Relaxed crystal structures

Sc3SeS3 (I4132), relaxed in r2SCAN:
{"group": "I4_132", "cell": {"a": 10.58}, "sites": [["Sc", "24g", 0.125, 0.1358, 0.3858], ["Se", "8a", 0.125, 0.125, 0.125], ["S", "24h", 0.125, 0.3694, 0.8806]]}

La3PI3 (I4132), relaxed in r2SCAN:
{"group": "I4_132", "cell": {"a": 12.558}, "sites": [["La", "24g", 0.125, 0.1068, 0.3568], ["P", "8a", 0.125, 0.125, 0.125], ["I", "24h", 0.125, 0.3847, 0.8653]]}

Y3BBr3 (I4132), relaxed in r2SCAN:
{"group": "I4_132", "cell": {"a": 11.229}, "sites": [["Y", "24g", 0.125, 0.1053, 0.3553], ["B", "8a", 0.125, 0.125, 0.125], ["Br", "24h", 0.125, 0.3833, 0.8667]]}

PbLa3I3 (I4132), relaxed in r2SCAN:
{"group": "I4_132", "cell": {"a": 13.06}, "sites": [["Pb", "8a", 0.125, 0.125, 0.125], ["La", "24g", 0.125, 0.1172, 0.3672], ["I", "24h", 0.125, 0.3812, 0.8688]]}

La3SbI3 (I4132), relaxed in r2SCAN:
{"group": "I4_132", "cell": {"a": 12.964}, "sites": [["La", "24g", 0.125, 0.1152, 0.3652], ["Sb", "8a", 0.125, 0.125, 0.125], ["I", "24h", 0.125, 0.382, 0.868]]}

Ce3PI3 (I4132), relaxed in r2SCAN:
{"group": "I4_132", "cell": {"a": 12.445}, "sites": [["Ce", "24g", 0.125, 0.1068, 0.3568], ["P", "8a", 0.125, 0.125, 0.125], ["I", "24h", 0.125, 0.3844, 0.8656]]}

La3PBr3 (I4132), relaxed in r2SCAN:
{"group": "I4_132", "cell": {"a": 12.087}, "sites": [["La", "24g", 0.125, 0.1127, 0.3627], ["P", "8a", 0.125, 0.125, 0.125], ["Br", "24h", 0.125, 0.382, 0.868]]}

La3SiBr3 (I4132), relaxed in r2SCAN:
{"group": "I4_132", "cell": {"a": 12.28}, "sites": [["La", "24g", 0.125, 0.115, 0.365], ["Si", "8a", 0.125, 0.125, 0.125], ["Br", "24h", 0.125, 0.3798, 0.8702]]}

La3SiCl3 (I4132), relaxed in r2SCAN:
{"group": "I4_132", "cell": {"a": 11.979}, "sites": [["La", "24g", 0.125, 0.1193, 0.3693], ["Si", "8a", 0.125, 0.125, 0.125], ["Cl", "24h", 0.125, 0.3759, 0.8741]]}

Ce3SiI3 (I4132), relaxed in r2SCAN:
{"group": "I4_132", "cell": {"a": 12.605}, "sites": [["Ce", "24g", 0.125, 0.109, 0.359], ["Si", "8a", 0.125, 0.125, 0.125], ["I", "24h", 0.125, 0.3831, 0.8669]]}

Y3BCl3 (I4132), relaxed in r2SCAN:
{"group": "I4_132", "cell": {"a": 10.881}, "sites": [["Y", "24g", 0.125, 0.1102, 0.3602], ["B", "8a", 0.125, 0.125, 0.125], ["Cl", "24h", 0.125, 0.3811, 0.8689]]}
